Relaxed structures from a DFT study of an O vacancy near the interface of amorphous ZrO2 on amorphous SiO2

They can include metastable forms and reference structures, such as a clean host or a free molecule. Learned potentials proposed many of the starting structures, and made any amorphous part.

A reaction's end (H2O149Si35Zr40), relaxed in r2SCAN:
226
Lattice="11 0 0 0 11 0 0 0 24.5741" pbc="T T T"
O 7.051 3.693 0.123
Zr 8.038 7.362 0.102
Si 7.996 2.36 0.189
Zr 3.292 10.81 0.181
O 0.731 8.755 0.513
O 1.23 3.281 0.561
O 7.025 1.246 0.922
Zr 4.313 7.627 0.875
O 9.318 2.782 1.064
Zr 10.612 4.648 1.149
O 1.625 0.31 1.242
O 6.238 8.009 1.213
O 9.016 8.731 1.387
Zr 10.795 10.422 1.38
O 8.728 5.869 1.494
Zr 7.243 10.081 1.476
O 3.979 0.892 1.855
O 3.354 9.248 1.922
O 8.997 0.137 2.054
Zr 2.234 2.134 2.104
O 0.65 5.891 2.297
O 4.16 3.373 2.529
O 3.468 6.697 2.486
Zr 5.666 1.959 2.723
O 0.183 1.453 2.939
O 5.829 10.787 2.949
O 7.385 3.026 2.997
O 0.206 9.142 3.002
Zr 9.255 1.906 3.15
O 9.82 4.143 3.233
Zr 7.885 5.007 3.201
Zr 1.682 7.674 3.246
O 7.51 9.095 3.311
Zr 9.335 8.274 3.413
O 1.571 3.507 3.462
Zr 3.73 10.452 3.527
Zr 3.976 5.069 3.717
O 5.963 5.485 3.692
O 2.565 1.023 3.958
O 8.176 0.607 4.423
Zr 0.372 5.022 4.384
O 8.358 6.641 4.374
O 10.933 7.136 4.455
O 2.204 5.996 4.637
O 2.739 8.776 4.554
O 5.37 1.695 4.665
Zr 6.707 10.081 4.897
Zr 1.146 2.002 5.061
O 10.01 2.349 5.233
O 9.235 9.102 5.331
O 4.704 10.175 5.266
O 3.864 3.855 5.383
O 7.636 4.396 5.522
O 6.178 8.149 5.539
O 0.295 0.155 5.682
O 4.482 6.269 5.665
Zr 6.546 6.181 5.794
O 1.257 3.896 5.898
Zr 9.22 0.351 6.139
O 10.182 5.327 6.103
Zr 4.157 8.367 6.235
Zr 9.839 7.342 6.289
Zr 4.474 2.169 6.411
O 2.425 1.6 6.699
Zr 9.081 3.633 6.669
Zr 2.77 5.149 6.679
O 7.313 10.638 6.773
O 8.079 6.78 7.158
O 0.494 8.053 7.211
Zr 0.907 10.104 7.238
O 8.416 1.824 7.261
O 2.837 9.689 7.436
O 4.899 0.534 7.644
O 3.18 7.01 7.567
O 5.947 2.86 7.674
O 9.874 10.309 7.826
O 3.444 3.659 8.02
O 5.123 8.723 8.008
O 0.045 3.02 8.147
O 1.268 5.491 8.147
O 5.854 5.748 8.173
Zr 6.795 0.953 8.338
Zr 1.857 2.233 8.638
O 8.825 4.223 8.615
O 0.991 0.396 8.784
Zr 1.68 7.399 8.914
Zr 7.827 6.041 9.075
Zr 4.022 10.334 9.09
Zr 5.137 3.978 9.352
Zr 10.85 4.612 9.39
O 9.821 6.49 9.429
Zr 4.921 7.346 9.459
O 3.39 1.288 9.657
O 0.446 8.912 9.749
O 6.085 10.432 9.749
O 8.464 1.091 9.761
O 3.203 8.479 9.788
Zr 10.15 10.751 9.828
O 3.796 5.757 10.034
O 6.96 7.592 9.957
O 6.011 2.193 10.163
O 6.892 4.628 10.321
O 1.421 3.51 10.442
Zr 8.005 2.897 10.704
O 1.102 6.252 10.657
O 9.085 9.248 10.804
O 9.87 3.704 11.056
Zr 10.472 7.661 11.113
O 10.916 0.895 11.213
O 4.037 3.628 11.171
Zr 7.073 9.359 11.169
O 3.87 10.55 11.443
O 5.127 8.291 11.466
Zr 4.212 1.648 11.573
Zr 2.62 5.046 11.604
Zr 0.272 2.582 12.091
O 9.054 6.639 12.168
O 7.429 10.91 12.316
Si 4.212 9.284 12.384
O 2.409 1.875 12.574
O 7.926 2.438 12.6
O 0.445 7.952 12.793
O 5.497 1.572 13.051
Si 7.063 1.196 13.209
O 1.037 4.325 13.179
O 3.499 5.928 13.158
O 7.329 8.229 13.201
O 3.023 8.687 13.299
O 5.301 9.764 13.529
Si 8.483 7.112 13.579
O 0.337 1.836 13.966
Si 1.884 1.413 14.072
Si 6.194 8.682 14.326
O 2.071 10.852 14.282
O 7.764 5.947 14.433
Si 0.164 7.658 14.35
O 9.653 4.176 14.466
Si 4.314 6.085 14.534
O 9.556 7.882 14.534
Si 0.254 4.585 14.616
O 5.365 7.337 14.591
Si 2.462 9.362 14.682
O 7.444 0.92 14.753
O 5.069 4.668 14.786
O 0.459 6.162 14.841
O 2.786 2.183 15.151
O 1.133 8.62 15.216
Si 8.433 4.796 15.361
O 7.025 9.386 15.519
O 3.618 9.374 15.824
O 3.419 6.344 15.888
O 0.707 3.894 16.006
O 7.221 3.878 15.962
Si 7.577 10.88 15.963
Si 5.605 4.008 16.169
O 4.934 2.58 16.516
O 9.1 10.941 16.523
Si 3.407 2.061 16.637
O 9.189 5.449 16.628
O 0.24 1.472 17.074
O 6.627 0.312 17.188
O 3.294 0.564 17.194
Si 0.846 2.981 17.327
Si 3.734 10.01 17.331
O 5.069 4.967 17.392
Si 4.102 6.28 17.362
O 2.445 2.933 17.617
Si 9.919 0.731 17.679
O 5.132 7.509 17.66
Si 8.879 5.822 18.157
O 7.541 6.685 18.215
O 2.666 9.185 18.232
Si 5.828 10.411 18.272
O 9.041 1.917 18.392
O 2.987 6.506 18.52
O 0.072 3.538 18.654
O 10.114 6.685 18.706
Si 6.346 7.581 18.741
O 6.753 9.136 18.713
O 10.293 10.675 18.85
O 8.638 4.473 19.011
Si 9.587 3.193 19.245
Si 2.616 7.933 19.253
O 5.729 0.309 19.623
O 1.156 7.81 19.864
Si 10.642 7.338 20.073
O 5.915 7.089 20.23
Si 9.745 10.267 20.322
H 3.204 0.913 20.492
H 2.549 1.263 20.508
O 3.651 8.32 20.451
O 9.785 8.659 20.468
O 8.226 10.762 20.537
Si 6.813 0.493 20.803
O 9.536 2.879 20.847
O 7.052 2.07 21.003
O 10.518 6.217 21.248
Si 4.748 7.481 21.296
O 10.692 10.987 21.421
Si 8.229 2.825 21.813
O 3.978 6.179 21.856
O 7.693 4.297 22.205
O 6.157 10.892 22.151
O 5.411 8.387 22.488
Si 0.313 0.379 22.848
O 0.898 1.908 22.809
Si 10.675 6.59 22.823
O 1.034 7.526 22.796
O 2.528 4.12 22.939
O 5.134 4.159 22.999
Si 3.825 5.116 23.08
O 1.61 10.316 23.1
O 8.465 2.033 23.226
Si 6.096 9.686 23.196
O 9.41 7.447 23.29
Si 6.633 4.598 23.404
Si 1.935 2.808 23.69
Si 1.537 8.73 23.717
O 6.723 6.137 23.797
O 10.776 5.352 23.874
O 7.498 9.358 23.938
O 3.134 8.692 24.026
O 10.36 0.1 24.094
O 3.101 1.795 24.194
O 3.818 5.961 24.45
O 5.25 10.197 24.509

A reaction's end (H2O149Si35Zr40), relaxed in r2SCAN:
226
Lattice="11 0 0 0 11 0 0 0 24.5741" pbc="T T T"
O 7.051 3.698 0.14
Zr 8.037 7.368 0.107
Si 7.997 2.364 0.196
Zr 3.29 10.811 0.184
O 0.725 8.76 0.508
O 1.226 3.282 0.562
O 7.026 1.248 0.926
Zr 4.313 7.631 0.875
O 9.321 2.784 1.069
O 1.624 0.311 1.247
Zr 10.613 4.652 1.153
O 6.238 8.019 1.218
O 9.016 8.735 1.39
Zr 10.794 10.423 1.38
O 8.73 5.874 1.496
Zr 7.244 10.085 1.479
O 3.98 0.894 1.856
O 3.354 9.25 1.923
O 8.999 0.141 2.057
Zr 2.235 2.138 2.104
O 0.651 5.896 2.3
O 4.162 3.375 2.526
O 3.471 6.701 2.488
Zr 5.668 1.961 2.72
O 0.187 1.46 2.945
O 5.831 10.789 2.949
O 7.388 3.026 3.001
O 0.208 9.141 3.002
Zr 9.257 1.909 3.155
O 9.823 4.147 3.236
Zr 7.886 5.008 3.2
Zr 1.685 7.676 3.25
O 7.514 9.099 3.315
Zr 9.337 8.274 3.416
O 1.577 3.514 3.461
Zr 3.733 10.456 3.528
Zr 3.977 5.07 3.715
O 5.965 5.486 3.691
O 2.569 1.027 3.96
O 8.179 0.608 4.426
Zr 0.374 5.025 4.387
O 8.359 6.641 4.374
O 10.936 7.137 4.461
O 2.206 5.998 4.638
O 2.742 8.78 4.557
O 5.372 1.694 4.662
Zr 6.71 10.083 4.9
Zr 1.147 2.005 5.06
O 10.01 2.355 5.237
O 9.239 9.101 5.335
O 4.707 10.178 5.266
O 3.867 3.855 5.381
O 7.637 4.397 5.521
O 6.18 8.15 5.542
O 0.295 0.159 5.677
O 4.483 6.271 5.662
Zr 6.547 6.181 5.793
O 1.261 3.898 5.898
Zr 9.222 0.353 6.143
O 10.184 5.327 6.109
Zr 4.16 8.37 6.235
Zr 9.843 7.344 6.294
Zr 4.475 2.166 6.407
O 2.425 1.596 6.7
Zr 9.079 3.635 6.669
Zr 2.778 5.15 6.679
O 7.319 10.636 6.777
O 8.08 6.779 7.157
O 0.501 8.059 7.21
Zr 0.916 10.111 7.23
O 8.414 1.827 7.261
O 2.844 9.689 7.428
O 4.902 0.534 7.645
O 3.196 7.008 7.577
O 5.948 2.861 7.659
O 9.887 10.314 7.827
O 3.447 3.657 8.017
O 5.128 8.734 8.01
O 0.053 3.017 8.149
O 1.277 5.494 8.14
O 5.859 5.745 8.164
Zr 6.795 0.957 8.34
Zr 1.863 2.229 8.642
O 8.825 4.214 8.625
O 1.01 0.387 8.787
Zr 1.679 7.399 8.911
Zr 7.829 6.045 9.075
Zr 4.02 10.333 9.09
Zr 5.145 3.974 9.345
Zr 10.861 4.614 9.386
O 9.828 6.491 9.411
Zr 4.915 7.34 9.444
O 3.408 1.297 9.66
O 8.477 1.09 9.752
O 3.196 8.481 9.78
O 0.447 8.908 9.755
O 6.078 10.442 9.771
Zr 10.155 10.742 9.831
O 6.956 7.593 9.95
O 3.794 5.751 10.033
O 6.035 2.202 10.138
O 6.893 4.637 10.319
O 1.434 3.507 10.444
Zr 8.032 2.909 10.669
O 1.104 6.247 10.654
O 9.075 9.228 10.784
O 9.89 3.719 11.048
Zr 10.468 7.654 11.106
O 10.937 0.895 11.203
O 4.053 3.625 11.171
Zr 7.063 9.35 11.178
O 5.103 8.268 11.443
O 3.849 10.543 11.441
Zr 4.223 1.645 11.572
Zr 2.628 5.038 11.602
Zr 0.271 2.58 12.094
O 9.061 6.609 12.158
O 7.518 10.877 12.325
Si 4.195 9.265 12.363
O 2.435 1.895 12.602
O 8.026 2.417 12.564
O 0.438 7.957 12.787
O 5.59 1.579 12.968
Si 7.149 1.189 13.174
O 1.028 4.325 13.184
O 3.499 5.926 13.163
O 7.326 8.192 13.181
O 3.025 8.692 13.317
O 5.332 9.736 13.463
Si 8.48 7.08 13.565
O 0.338 1.835 13.968
Si 1.889 1.432 14.092
Si 0.152 7.661 14.342
Si 6.206 8.672 14.305
O 2.09 10.87 14.292
O 7.75 5.927 14.424
O 9.645 4.177 14.48
Si 4.305 6.092 14.544
O 9.541 7.863 14.522
Si 0.246 4.59 14.62
O 5.361 7.343 14.602
O 7.492 0.941 14.736
Si 2.446 9.371 14.692
O 5.053 4.673 14.812
O 0.459 6.169 14.837
H 4.716 0.22 15.076
H 5.067 0.85 15.213
O 2.758 2.208 15.196
O 1.105 8.639 15.208
Si 8.42 4.793 15.371
O 7.03 9.404 15.485
O 3.408 6.364 15.895
O 3.58 9.379 15.855
Si 7.595 10.891 15.944
O 0.695 3.911 16.016
O 7.204 3.884 15.985
Si 5.59 4.034 16.205
O 9.114 10.94 16.516
O 4.9 2.623 16.588
O 9.17 5.462 16.632
Si 3.375 2.084 16.686
O 0.228 1.493 17.087
O 6.656 0.324 17.18
O 3.246 0.589 17.254
Si 0.821 3.006 17.343
O 5.07 5.015 17.413
Si 4.089 6.317 17.37
Si 3.716 10.04 17.354
Si 9.91 0.74 17.683
O 2.415 2.966 17.657
O 5.112 7.55 17.665
Si 8.853 5.833 18.161
O 7.521 6.707 18.211
O 2.663 9.213 18.27
Si 5.831 10.441 18.259
O 9.021 1.922 18.391
O 2.973 6.532 18.529
O 0.032 3.568 18.656
O 10.091 6.687 18.715
Si 6.332 7.609 18.742
O 6.747 9.161 18.712
O 10.281 10.684 18.855
O 8.596 4.481 19.009
Si 9.553 3.205 19.245
Si 2.601 7.95 19.275
O 5.728 0.34 19.609
O 1.133 7.825 19.867
Si 10.622 7.347 20.078
O 5.902 7.114 20.229
Si 9.733 10.276 20.326
O 3.627 8.323 20.484
O 9.761 8.667 20.47
O 8.217 10.784 20.543
Si 6.799 0.506 20.803
O 9.511 2.89 20.846
O 7.029 2.081 21.023
O 10.506 6.224 21.252
Si 4.741 7.484 21.307
O 10.686 10.987 21.424
Si 8.214 2.834 21.822
O 3.986 6.171 21.858
O 6.14 10.884 22.14
O 7.684 4.307 22.221
O 5.407 8.38 22.504
Si 0.311 0.383 22.848
O 0.902 1.91 22.803
Si 10.672 6.594 22.827
O 1.033 7.528 22.794
O 2.525 4.122 22.941
O 5.129 4.155 23.023
Si 3.822 5.116 23.088
O 1.608 10.32 23.098
O 8.462 2.041 23.232
Si 6.092 9.688 23.198
O 9.407 7.452 23.295
Si 6.627 4.602 23.422
Si 1.932 2.809 23.691
Si 1.535 8.734 23.714
O 6.711 6.141 23.818
O 10.775 5.356 23.877
O 7.496 9.365 23.938
O 3.131 8.697 24.028
O 10.361 0.109 24.097
O 3.097 1.797 24.198
O 3.806 5.967 24.454
O 5.248 10.203 24.51

A reaction's end (H2O149Si35Zr40), relaxed in r2SCAN:
226
Lattice="11 0 0 0 11 0 0 0 24.5741" pbc="T T T"
O 3.906 5.82 0.018
Zr 8.102 7.393 0.098
Si 8.107 2.388 0.237
O 7.098 3.687 0.17
Zr 3.317 10.717 0.284
O 0.828 8.606 0.511
O 1.235 3.275 0.567
O 7.145 1.227 0.901
Zr 4.402 7.543 0.946
O 9.401 2.824 1.141
Zr 10.671 4.69 1.146
O 1.588 0.247 1.346
O 8.788 5.778 1.322
O 6.307 8.065 1.283
Zr 10.82 10.247 1.279
O 9.082 8.684 1.443
Zr 7.339 10.092 1.525
O 3.994 0.842 1.908
O 3.445 9.234 1.931
O 9.161 0.155 2.048
Zr 2.284 2.147 2.111
O 4.218 3.303 2.447
O 0.612 5.981 2.36
O 3.459 6.695 2.53
Zr 5.722 1.927 2.694
O 5.896 10.801 2.935
O 7.456 2.949 2.969
Zr 7.853 4.947 2.985
O 0.253 9.116 3.029
O 0.329 1.703 3.081
Zr 9.36 1.929 3.187
O 9.838 4.195 3.248
Zr 1.713 7.663 3.303
O 1.827 3.716 3.414
O 7.656 9.216 3.389
O 5.91 5.418 3.478
Zr 3.857 4.952 3.643
Zr 9.415 8.287 3.567
Zr 3.736 10.468 3.562
O 2.654 1.099 4.018
O 8.28 6.612 4.111
Zr 0.354 5.073 4.421
O 8.302 0.608 4.459
O 10.938 7.144 4.632
O 2.767 8.82 4.566
O 5.486 1.708 4.663
O 2.213 6.044 4.682
Zr 6.744 10.186 4.918
Zr 1.188 2.066 5.086
O 10.02 2.414 5.279
O 4.742 10.239 5.258
O 3.919 3.897 5.386
O 7.537 4.384 5.352
O 6.212 8.243 5.444
Zr 6.579 6.263 5.458
O 9.297 8.992 5.525
O 0.344 0.216 5.695
O 4.553 6.312 5.656
O 1.286 3.943 5.879
O 10.126 5.307 6.143
Zr 9.292 0.407 6.213
Zr 4.214 8.408 6.229
Zr 4.524 2.194 6.37
Zr 8.906 3.684 6.576
Zr 9.877 7.296 6.575
O 2.489 1.664 6.716
Zr 2.823 5.22 6.684
O 7.393 10.645 6.808
O 7.916 6.636 7.067
O 2.96 9.814 7.247
Zr 1.03 10.125 7.208
O 8.437 1.851 7.297
O 0.585 8.115 7.327
O 4.957 0.581 7.584
O 3.227 7.054 7.617
O 5.997 2.872 7.677
O 10.015 10.417 7.898
O 3.455 3.74 8.034
O 5.145 8.786 7.986
O 1.253 5.523 8.057
O 0.085 2.935 8.157
Zr 6.834 0.944 8.35
O 8.805 4.256 8.531
O 5.649 5.718 8.472
Zr 1.905 2.267 8.658
O 1.302 0.287 8.851
Zr 3.965 10.478 9.021
Zr 7.693 6.007 9.072
O 9.741 6.621 9.067
Zr 1.706 7.343 9.058
Zr 10.805 4.608 9.248
Zr 5.155 3.87 9.348
Zr 4.819 7.438 9.418
O 3.556 1.502 9.642
O 3.115 8.724 9.665
O 6.044 10.478 9.709
O 8.466 1.017 9.802
O 6.885 7.647 9.872
O 0.405 8.848 9.908
Zr 10.251 10.688 9.89
O 6.043 2.165 10.225
O 3.33 6.189 10.189
O 6.937 4.533 10.323
O 1.403 3.56 10.429
O 0.801 6.106 10.543
Zr 8.024 2.811 10.752
O 9.033 9.279 10.834
O 9.826 3.764 10.986
Zr 10.243 7.53 10.967
O 4.031 3.816 11.144
Zr 7 9.382 11.093
O 10.946 0.99 11.153
O 5.011 8.398 11.366
O 3.874 10.713 11.438
Zr 4.21 1.779 11.614
Zr 2.497 5.136 11.662
O 8.646 6.51 11.79
Zr 0.229 2.695 12.045
Si 4.048 9.343 12.281
O 7.199 10.802 12.433
O 2.364 2.036 12.512
O 7.996 2.291 12.639
O 0.265 7.328 12.636
O 2.66 8.725 12.85
O 7.029 8.054 13.049
O 5.483 1.681 13.104
O 0.913 4.399 13.243
Si 7.006 1.159 13.279
O 3.373 5.894 13.32
Si 8.136 6.852 13.271
O 4.982 9.614 13.619
O 0.275 1.875 13.899
Si 1.817 1.454 13.958
O 2.015 10.885 14.014
O 7.553 5.618 14.132
Si 10.851 7.452 14.174
O 9.242 7.567 14.217
Si 2 9.314 14.231
Si 6.033 8.577 14.276
O 9.622 4.157 14.637
O 0.519 8.836 14.645
Si 0.212 4.594 14.729
Si 4.236 5.972 14.676
O 5.297 7.22 14.714
O 7.341 0.888 14.834
O 4.976 4.531 14.86
O 0.337 6.186 15.044
O 2.751 2.125 15.065
Si 8.276 4.764 15.323
O 6.996 9.3 15.357
O 2.914 8.914 15.474
O 7.174 3.737 15.95
Si 7.427 10.762 15.973
O 0.781 3.85 16.051
O 3.459 6.177 16.108
Si 5.557 3.795 16.186
Si 3.397 1.767 16.498
O 4.91 2.334 16.45
O 8.792 5.705 16.541
O 8.91 10.854 16.634
O 3.308 0.185 16.761
H 4.9 9.232 16.766
Si 3.495 9.577 16.816
O 0.095 1.396 16.948
O 6.373 0.056 17.148
Si 0.864 2.808 17.287
O 5.087 4.662 17.496
Si 4.226 6.041 17.534
O 2.437 2.517 17.58
Si 9.839 0.664 17.686
O 5.342 7.193 17.796
Si 8.915 5.861 18.138
O 2.734 8.883 18.066
O 9.052 1.844 18.509
O 0.165 3.39 18.64
O 10.302 6.552 18.6
Si 5.846 10.502 18.561
O 3.148 6.302 18.72
O 7.79 6.853 18.662
H 4.409 10.379 18.704
O 10.349 10.616 18.811
O 8.738 4.423 18.851
Si 6.396 7.525 18.975
O 6.587 9.126 18.996
Si 9.668 3.168 19.239
Si 2.714 7.792 19.256
O 6.211 0.627 19.631
O 1.246 7.724 19.854
Si 10.728 7.25 19.996
Si 9.929 10.198 20.319
O 5.917 6.964 20.419
O 9.874 8.584 20.376
O 3.702 8.304 20.453
O 8.498 10.808 20.744
Si 7.11 0.603 20.94
O 9.684 3.027 20.869
O 7.266 2.17 21.222
O 10.557 6.17 21.207
O 0.019 10.837 21.339
Si 4.74 7.487 21.401
Si 8.455 2.974 21.927
O 3.922 6.246 22.028
O 6.3 10.915 22.151
O 7.875 4.427 22.341
O 5.44 8.451 22.52
O 1.077 7.52 22.727
Si 0.477 0.277 22.815
O 1.017 1.821 22.818
Si 10.726 6.567 22.778
O 2.63 4.046 22.985
O 5.245 4.192 22.957
Si 3.893 5.078 23.161
Si 6.152 9.738 23.217
O 1.776 10.241 23.179
O 8.735 2.164 23.318
O 9.45 7.412 23.26
Si 6.71 4.641 23.464
Si 1.986 2.761 23.74
Si 1.655 8.62 23.722
O 10.886 5.356 23.851
O 6.695 6.172 23.914
O 7.544 9.38 23.98
O 10.442 10.945 23.982
O 3.234 8.546 24.079
O 3.104 1.764 24.36
O 5.275 10.283 24.481

A reaction's end (O149Si35Zr40), relaxed in r2SCAN:
224
Lattice="11 0 0 0 11 0 0 0 24.5741" pbc="T T T"
O 7.062 3.689 0.124
Zr 8.05 7.357 0.103
Si 8.006 2.355 0.189
Zr 3.302 10.803 0.185
O 0.739 8.753 0.509
O 1.239 3.272 0.561
O 7.035 1.241 0.923
Zr 4.324 7.622 0.878
O 9.328 2.777 1.065
O 1.636 0.304 1.243
Zr 10.622 4.642 1.151
O 6.249 8.002 1.214
O 9.027 8.726 1.388
Zr 10.805 10.418 1.379
O 8.739 5.864 1.495
Zr 7.254 10.075 1.477
O 3.989 0.887 1.857
O 3.365 9.243 1.924
O 9.007 0.132 2.053
Zr 2.244 2.129 2.105
O 0.659 5.886 2.298
O 4.17 3.368 2.529
O 3.478 6.692 2.489
Zr 5.676 1.954 2.724
O 0.193 1.448 2.939
O 7.395 3.021 2.998
O 0.217 9.136 3.001
O 5.84 10.782 2.95
Zr 9.264 1.901 3.151
O 9.83 4.138 3.234
Zr 7.895 5.002 3.201
Zr 1.693 7.669 3.25
O 7.521 9.089 3.311
Zr 9.346 8.268 3.413
O 1.582 3.503 3.462
Zr 3.741 10.448 3.53
Zr 3.986 5.063 3.719
O 5.973 5.479 3.693
O 2.575 1.018 3.959
O 8.186 0.601 4.424
Zr 0.381 5.017 4.385
O 8.368 6.635 4.375
O 10.944 7.131 4.457
O 2.213 5.991 4.639
O 2.749 8.772 4.557
O 5.377 1.69 4.666
Zr 6.718 10.073 4.898
Zr 1.155 1.997 5.062
O 10.019 2.344 5.234
O 9.244 9.097 5.331
O 4.716 10.169 5.268
O 3.873 3.85 5.385
O 7.646 4.39 5.522
O 6.189 8.142 5.541
O 0.304 0.15 5.682
O 4.492 6.263 5.667
Zr 6.556 6.174 5.796
O 1.266 3.89 5.899
Zr 9.229 0.346 6.14
O 10.192 5.322 6.104
Zr 4.167 8.361 6.237
Zr 9.849 7.337 6.291
Zr 4.483 2.164 6.413
O 2.434 1.594 6.701
Zr 9.091 3.628 6.67
Zr 2.779 5.144 6.682
O 7.324 10.632 6.775
O 8.089 6.774 7.159
O 0.503 8.049 7.213
Zr 0.918 10.1 7.238
O 8.425 1.819 7.262
O 2.848 9.684 7.436
O 4.909 0.528 7.645
O 3.189 7.004 7.569
O 5.956 2.855 7.675
O 9.885 10.304 7.827
O 3.453 3.653 8.021
O 5.133 8.716 8.01
O 0.055 3.014 8.148
O 1.277 5.486 8.148
O 5.864 5.742 8.175
Zr 6.805 0.948 8.339
Zr 1.867 2.227 8.64
O 8.834 4.218 8.616
O 1.002 0.389 8.785
Zr 1.688 7.393 8.915
Zr 7.836 6.035 9.076
Zr 4.032 10.328 9.092
Zr 5.147 3.972 9.354
Zr 10.859 4.606 9.392
O 9.831 6.485 9.43
Zr 4.931 7.34 9.461
O 3.4 1.283 9.658
O 8.474 1.084 9.763
O 3.212 8.474 9.789
O 0.454 8.905 9.752
O 6.094 10.426 9.751
Zr 10.16 10.744 9.829
O 3.805 5.751 10.035
O 6.969 7.586 9.958
O 6.021 2.188 10.164
O 6.901 4.622 10.322
O 1.43 3.504 10.443
Zr 8.014 2.89 10.706
O 1.112 6.246 10.659
O 9.094 9.242 10.806
O 9.878 3.698 11.058
Zr 10.481 7.654 11.115
O 10.926 0.89 11.213
O 4.046 3.623 11.172
Zr 7.083 9.354 11.17
O 3.879 10.544 11.445
O 5.136 8.286 11.467
Zr 4.22 1.642 11.575
Zr 2.629 5.04 11.605
Zr 0.28 2.576 12.092
O 9.062 6.633 12.17
O 7.438 10.904 12.318
Si 4.221 9.278 12.385
O 2.418 1.869 12.576
O 7.935 2.432 12.602
O 0.454 7.945 12.795
O 5.506 1.566 13.052
Si 7.072 1.191 13.211
O 1.046 4.32 13.18
O 3.508 5.923 13.159
O 7.338 8.223 13.203
O 3.032 8.681 13.3
O 5.309 9.758 13.531
Si 8.491 7.105 13.581
O 0.345 1.83 13.967
Si 1.892 1.407 14.073
Si 6.203 8.677 14.327
O 2.079 10.846 14.283
O 7.773 5.94 14.435
Si 0.172 7.652 14.352
O 9.662 4.169 14.467
Si 4.323 6.079 14.535
O 9.564 7.875 14.536
Si 0.263 4.578 14.617
O 5.374 7.331 14.592
Si 2.47 9.356 14.683
O 7.451 0.914 14.755
O 5.078 4.662 14.787
O 0.468 6.156 14.843
O 2.794 2.176 15.153
O 1.141 8.613 15.217
Si 8.442 4.789 15.362
O 7.033 9.38 15.521
O 3.627 9.37 15.825
O 3.428 6.338 15.889
O 0.716 3.887 16.007
O 7.23 3.871 15.963
Si 7.585 10.875 15.965
Si 5.614 4.002 16.17
O 4.942 2.573 16.517
O 9.108 10.936 16.523
Si 3.415 2.054 16.64
O 9.198 5.441 16.629
O 0.249 1.466 17.076
O 6.636 0.307 17.191
O 3.301 0.558 17.198
Si 0.854 2.975 17.329
Si 3.743 10.004 17.333
O 5.078 4.961 17.393
Si 4.11 6.274 17.363
O 2.453 2.927 17.62
Si 9.927 0.725 17.68
O 5.139 7.503 17.661
Si 8.886 5.816 18.158
O 7.548 6.679 18.215
O 2.674 9.178 18.233
Si 5.836 10.406 18.275
O 9.05 1.911 18.393
O 2.994 6.499 18.52
O 0.079 3.535 18.653
O 10.122 6.679 18.707
Si 6.354 7.575 18.742
O 6.761 9.131 18.714
O 10.299 10.668 18.851
O 8.645 4.468 19.013
Si 9.595 3.188 19.246
Si 2.624 7.926 19.253
O 5.735 0.303 19.625
O 1.163 7.805 19.863
Si 10.65 7.333 20.074
O 5.923 7.083 20.23
Si 9.752 10.261 20.323
O 3.659 8.312 20.452
O 9.792 8.653 20.469
O 8.233 10.757 20.538
Si 6.819 0.489 20.805
O 9.545 2.873 20.847
O 7.06 2.065 21.005
O 10.527 6.212 21.249
Si 4.757 7.476 21.297
O 10.701 10.98 21.42
Si 8.238 2.819 21.813
O 3.988 6.175 21.858
O 7.704 4.292 22.206
O 6.167 10.889 22.156
O 5.42 8.383 22.487
Si 0.325 0.375 22.845
O 0.917 1.901 22.802
Si 10.687 6.584 22.824
O 1.047 7.519 22.796
O 2.54 4.115 22.942
O 5.145 4.154 23
Si 3.837 5.111 23.083
O 1.622 10.31 23.096
O 8.475 2.028 23.227
Si 6.106 9.681 23.198
O 9.423 7.443 23.292
Si 6.645 4.593 23.404
Si 1.947 2.801 23.69
Si 1.548 8.726 23.714
O 6.735 6.133 23.797
O 10.786 5.346 23.875
O 7.508 9.352 23.939
O 3.144 8.687 24.029
O 10.374 0.101 24.094
O 3.113 1.788 24.196
O 3.83 5.956 24.453
O 5.26 10.19 24.512
